Relaxed surfaces of Pr4Ru3Rh12Hg9B8 (C2/m)

Miller indices refer to the conventional cell with roughly a = 9.8 Å, b = 5.6 Å, c = 22.4 Å, beta = 100.1°. A slab's termination, or an adsorbate's site, needn't be the most stable one. Unless it was free, the lattice is the bulk crystal's, which may come from another functional.

A (11-1) slab (24 B, 27 Hg, 12 Pr, 36 Rh and 9 Ru atoms), relaxed in r2SCAN with the first 43 atoms held:
108
Lattice="5.6321 0 0 -0.6407 22.2162 0 0 0 29.9301" pbc="T T F"
Rh 4.261 6.67 12.057
Pr 1.441 5.801 12.171
Rh 4.261 3.863 12.426
Hg 2.733 8.984 12.504
Pr 1.446 2.499 12.603
Ru 4.26 0.941 12.805
Pr 0.802 21.599 13.007
Hg 5.148 15.114 13.105
Rh 3.619 20.235 13.183
Pr 0.807 18.297 13.439
Hg -0.267 12.332 13.593
Rh 3.619 17.428 13.553
B 4.27 5.584 13.836
Hg -0.097 9.563 14.051
B 4.274 2.592 14.228
Rh 0.047 6.953 14.474
Rh 2.862 6.984 14.473
B 3.633 21.925 14.603
Hg 2.34 15.212 14.727
Rh 0.05 4.165 14.839
Rh 2.866 4.176 14.836
B 3.628 18.931 14.989
Ru 0.048 1.254 15.216
Ru 2.864 1.254 15.216
Hg 2.544 12.363 15.216
B 1.461 5.794 15.443
Rh 2.222 20.549 15.596
Rh 5.038 20.56 15.594
Hg 2.748 9.514 15.705
B 1.456 2.801 15.83
Rh 2.226 17.741 15.959
Rh 5.041 17.772 15.958
B 0.814 22.133 16.204
Hg 5.186 15.162 16.381
B 0.818 19.141 16.596
Hg -0.277 12.393 16.839
Rh 1.469 7.297 16.879
Pr 4.282 6.428 16.994
Rh 1.469 4.49 17.249
Hg -0.059 9.611 17.327
Pr 4.286 3.126 17.426
Ru 1.469 1.568 17.628
Pr 4.283 0.01 17.829
Ru 1.458 0.314 8.023
Pr 4.308 2.191 8.083
Hg 2.076 14.428 8.084
Rh 0.798 19.528 8.448
Pr 3.624 21.025 8.454
Hg 2.147 11.502 8.588
Rh 0.765 16.757 8.734
Pr 3.573 17.455 8.718
Hg 1.63 8.601 9.044
B 1.474 1.911 9.289
B 1.505 4.95 9.276
Rh 0.083 6.271 9.596
Rh 2.945 6.253 9.576
B 0.821 21.267 9.615
Hg 5.056 14.52 9.854
Rh 0.105 3.527 10.031
Rh 2.858 3.516 10.027
Hg 4.502 8.757 10.103
B 0.797 18.294 10.122
Hg 4.983 11.624 10.174
Ru 0.065 0.639 10.397
Ru 2.864 0.645 10.393
B 4.321 5.145 10.616
Rh 2.22 19.914 10.799
Rh 5.027 19.907 10.805
B 4.291 2.13 11.044
Rh 2.203 17.119 11.132
Rh 5.028 17.092 11.128
B 3.628 21.516 11.396
Hg 2.31 14.492 11.519
B 3.625 18.506 11.765
Hg 2.286 11.704 11.901
Hg 2.342 15.69 17.845
Rh 0.814 20.867 17.994
Pr 3.675 18.883 18.313
Rh 0.867 18.058 18.386
Hg 2.731 12.981 18.502
B 1.464 6.228 18.653
Hg 2.695 10.182 18.843
B 1.458 3.237 19.024
Rh 2.886 7.567 19.343
B 1.44 0.373 19.449
Rh 0.065 7.606 19.353
Rh 2.862 4.741 19.578
Rh 0.062 4.752 19.569
B 0.775 19.583 19.813
Ru 0.046 1.917 20.045
Ru 2.844 1.916 20.061
Hg 0.014 13.08 20.252
Hg 0.595 15.966 20.302
B 4.299 6.403 20.38
Rh 2.207 21.239 20.389
Rh 5.016 21.234 20.396
B 4.269 3.437 20.502
B 4.256 0.528 20.568
Hg -0.158 10.155 20.601
Rh 5.023 18.47 20.846
Rh 2.155 18.491 20.861
B 3.595 19.812 21.099
Hg 3.461 16.117 21.397
Pr 1.489 6.457 21.64
Rh 4.275 7.908 21.725
Rh 4.286 5.015 21.849
Hg 2.844 13.082 21.773
Hg 2.503 9.944 22.117

A (40-1) slab (40 B, 45 Hg, 20 Pr, 60 Rh and 15 Ru atoms), relaxed in r2SCAN with the first 67 atoms held:
180
Lattice="5.6078 0 0 2.8039 44.1734 0 0 0 27.7987" pbc="T T F"
Rh 5.608 19.333 11.674
Rh 4.207 41.408 11.674
Rh 7.009 41.408 11.674
Hg 5.608 8.236 11.848
Pr 2.804 17.371 11.809
Hg 5.608 11.068 11.897
Hg 5.608 13.88 11.892
Rh 5.608 16.529 11.871
Rh 4.203 38.584 11.874
Rh 7.013 38.584 11.874
B 2.804 4.693 11.957
B 2.804 1.682 12.177
B 5.608 42.955 12.385
B 5.608 39.945 12.595
Hg 2.804 30.493 12.652
Hg 2.804 33.391 12.681
Hg 2.804 36.288 12.711
B 5.608 26.836 12.768
B 5.608 23.826 12.977
B 5.608 20.926 13.185
B 5.608 17.915 13.406
Rh 2.804 6.079 13.492
Hg 2.804 8.728 13.47
Hg 2.804 11.54 13.466
Hg 2.804 14.372 13.515
Rh 4.203 28.197 13.489
Rh 7.013 28.197 13.489
Pr 5.608 5.237 13.554
Rh 2.804 3.275 13.689
Rh 4.207 25.373 13.688
Rh 7.009 25.373 13.688
Pr 5.608 1.915 13.786
Ru 2.804 0.348 13.899
Ru 4.206 22.434 13.899
Ru 7.01 22.434 13.899
Pr 2.804 42.954 14.013
Rh 1.403 19.495 14.11
Rh 4.205 19.495 14.11
Rh 5.608 41.594 14.11
Pr 2.804 39.632 14.245
Rh 1.399 16.671 14.31
Rh 4.209 16.671 14.31
Hg 5.608 30.496 14.284
Hg 5.608 33.329 14.333
Hg 5.608 36.141 14.328
Rh 5.608 38.789 14.307
B 2.804 26.953 14.393
B 2.804 23.943 14.613
B 2.804 21.042 14.822
B 2.804 18.032 15.031
Hg 5.608 8.58 15.088
Hg 5.608 11.478 15.117
Hg 5.608 14.375 15.147
B 2.804 4.923 15.204
B 2.804 1.913 15.413
B 5.608 43.186 15.621
B 5.608 40.176 15.842
Rh 1.399 6.284 15.925
Rh 4.209 6.284 15.925
Rh 2.804 28.34 15.928
Hg 2.804 30.988 15.906
Hg 2.804 33.8 15.902
Pr 5.608 27.497 15.99
Hg 2.804 36.633 15.951
Rh 1.403 3.46 16.124
Rh 4.205 3.46 16.124
Rh 2.804 25.535 16.125
Hg 5.607 30.05 7.688
Hg 5.596 33.083 7.729
B 2.803 26.448 8.19
Hg 5.605 8.225 8.278
Hg 5.608 11.099 8.511
Rh 4.234 27.753 8.521
Rh 6.979 27.753 8.521
Pr 2.8 5.64 8.559
Rh 5.604 5.573 8.567
B 2.803 23.519 8.619
Hg 5.605 14.048 8.664
B 2.803 17.674 8.843
B 2.803 20.639 8.813
Rh 5.61 2.991 8.943
Rh 4.204 25.001 8.871
Rh 7.009 25.002 8.872
Hg 2.804 30.112 8.938
Ru 4.224 22.105 9.046
Ru 6.99 22.106 9.044
Ru 5.608 0.04 9.063
Hg 2.809 35.891 9.137
Pr 2.806 1.796 9.18
Rh 1.402 19.213 9.271
Rh 4.203 19.213 9.272
Rh 2.805 41.215 9.317
Rh 1.379 16.427 9.354
Rh 4.228 16.427 9.354
Hg 2.795 32.995 9.397
Rh 2.803 38.56 9.374
Pr 5.607 39.035 9.436
Pr 5.607 42.628 9.399
B 5.606 26.612 9.519
Hg 2.802 14.095 9.83
B 5.607 23.61 9.767
B 5.607 20.706 9.963
Hg 2.803 11.256 10.142
B 5.607 17.698 10.148
Hg 2.802 8.403 10.308
B 5.608 1.554 10.44
B 5.609 4.578 10.354
B 2.804 42.851 10.601
Rh 1.416 5.955 11.025
Rh 4.19 5.953 11.025
Pr 2.804 27.219 11.047
Hg 5.605 30.625 11.036
Hg 5.604 33.411 10.982
B 2.804 39.85 10.953
Rh 5.607 27.996 11.058
Hg 5.609 36.205 11.115
Rh 1.399 3.149 11.318
Rh 4.21 3.149 11.318
Rh 5.607 25.2 11.287
Pr 2.804 23.854 11.42
Ru 1.392 0.187 11.47
Ru 4.216 0.188 11.47
Ru 5.609 22.265 11.48
Pr 2.804 20.711 11.637
Pr 5.608 24.156 16.162
Ru 1.392 0.507 16.329
Ru 4.216 0.507 16.329
Ru 2.803 22.603 16.317
Pr 5.608 21.011 16.379
Rh 2.804 19.667 16.512
Rh 4.201 41.719 16.48
Rh 7.012 41.719 16.48
Hg 2.805 8.668 16.658
Rh 2.804 16.871 16.74
B 5.608 5.018 16.847
Hg 2.808 14.239 16.809
Pr 5.608 17.638 16.755
Rh 4.222 38.914 16.775
Rh 6.994 38.913 16.774
Hg 2.809 11.457 16.961
B 5.607 2.017 17.2
B 2.803 40.289 17.442
B 2.803 43.313 17.359
Hg 5.61 36.464 17.491
B 2.805 27.17 17.651
Hg 5.609 33.612 17.657
B 2.805 24.162 17.835
B 2.805 21.259 18.032
Hg 5.609 30.773 17.962
B 2.805 18.255 18.278
Pr 2.804 2.239 18.398
Pr 2.804 5.828 18.357
Rh 5.608 6.31 18.423
Rh 4.183 28.442 18.444
Rh 7.032 28.442 18.444
Rh 5.606 3.655 18.482
Hg 5.615 11.897 18.457
Rh 4.208 25.655 18.526
Rh 7.01 25.655 18.527
Hg 5.614 8.983 18.595
Pr 5.606 43.069 18.619
Ru 5.609 0.653 18.736
Ru 4.188 22.763 18.75
Ru 7.029 22.763 18.753
Hg 5.607 14.741 18.947
Rh 1.402 19.867 18.926
Rh 4.207 19.868 18.927
Rh 2.801 41.874 18.855
B 5.609 24.23 18.986
B 5.608 27.194 18.954
Hg 2.807 30.821 19.132
B 5.609 21.349 19.181
Pr 5.611 39.225 19.242
Rh 2.807 39.293 19.23
Rh 1.423 17.118 19.271
Rh 4.187 17.118 19.272
Hg 2.806 33.766 19.3
Hg 2.81 36.641 19.519
B 5.608 18.428 19.62
Hg 2.803 14.821 20.112

A (10-1) slab (24 B, 27 Hg, 12 Pr, 36 Rh and 9 Ru atoms), relaxed in r2SCAN with the first 39 atoms held:
108
Lattice="5.6078 0 0 0 22.7701 0 0 0 29.3421" pbc="T T F"
Pr 2.804 21.249 12.11
Ru 0 0 12.506
Hg 0 11.385 12.506
Pr 2.804 1.521 12.902
B 0 18.031 12.951
Hg 2.804 8.129 13.094
Rh 0 2.84 13.246
Rh 1.399 16.563 13.408
Rh 4.209 16.563 13.408
Hg 0 14.12 13.464
Pr 2.804 4.741 13.748
B 0 20.953 13.708
Rh 0 5.559 13.96
Hg 2.804 10.796 14.05
Rh 1.403 19.302 14.125
Rh 4.205 19.302 14.125
B 0 0.997 14.442
B 2.804 17.62 14.528
Hg 0 8.074 14.789
Hg 2.804 13.461 14.949
Ru 1.402 22.153 14.869
Ru 4.206 22.153 14.869
B 0 3.915 15.21
B 2.804 20.539 15.296
Rh 1.401 2.234 15.612
Rh 4.207 2.234 15.612
Hg 0 10.739 15.687
Rh 2.804 15.976 15.778
B 2.804 0.582 16.029
Pr 0 16.794 15.99
Rh 1.405 4.972 16.33
Rh 4.203 4.972 16.33
Hg 2.804 7.415 16.274
Rh 2.804 18.695 16.492
Hg 0 13.406 16.643
B 2.804 3.504 16.787
Pr 0 20.015 16.836
Hg 2.804 10.15 17.232
Ru 2.804 21.535 17.232
Ru 2.804 1.218 7.935
Hg 2.804 12.724 7.897
Hg 2.804 15.652 8.015
Pr 0 2.103 8.309
Hg 0 9.059 8.429
Rh 2.804 3.961 8.583
B 2.804 19.286 8.581
Rh 1.376 17.924 8.652
Rh 4.231 17.924 8.652
Pr 0 5.748 9.074
Rh 2.804 6.667 9.098
B 2.804 22.223 9.084
Hg 0 12.133 9.246
Hg 0 15.202 9.25
Rh 1.408 20.629 9.406
Rh 4.2 20.629 9.406
B 2.804 2.217 9.694
B 0 18.932 9.789
Hg 2.804 9.21 9.955
Ru 1.397 0.572 10.203
Ru 4.211 0.572 10.203
B 2.804 5.119 10.381
B 0 21.782 10.606
Rh 1.391 3.447 10.903
Rh 4.217 3.447 10.903
Hg 2.804 11.919 10.931
Rh 0 17.231 11.045
Pr 2.804 18 11.205
B 0 1.815 11.337
Rh 1.409 6.203 11.546
Rh 4.198 6.203 11.546
Hg 0 8.638 11.634
Hg 2.804 14.635 11.844
Rh 0 19.927 11.775
B 0 4.751 12.039
Pr 0 0.341 17.523
B 2.804 16.783 17.685
Rh 2.804 1.617 17.948
Hg 0 6.897 17.865
Hg 2.804 12.896 18.118
Rh 1.398 15.336 18.197
Rh 4.21 15.336 18.197
B 2.804 19.707 18.388
Pr 0 3.534 18.522
Rh 2.804 4.35 18.675
Rh 1.419 18.101 18.824
Rh 4.189 18.101 18.824
Hg 0 9.49 18.991
B 2.804 22.533 19.178
B 0 16.385 19.381
Ru 1.366 20.941 19.563
Ru 4.241 20.941 19.563
Hg 0 12.229 19.717
B 2.804 2.69 19.897
B 0 19.285 19.981
Rh 1.402 0.977 20.296
Rh 4.206 0.977 20.296
B 0 22.273 20.335
Hg 2.804 6.387 20.466
Hg 2.804 9.341 20.56
Rh 0 14.76 20.598
Pr 2.804 15.7 20.68
Rh 1.436 3.652 21.075
Rh 4.172 3.652 21.075
Rh 0 17.549 21.094
B 0 2.311 21.197
Hg 2.804 12.406 21.284
Pr 2.804 19.35 21.309
Hg 0 5.996 21.486
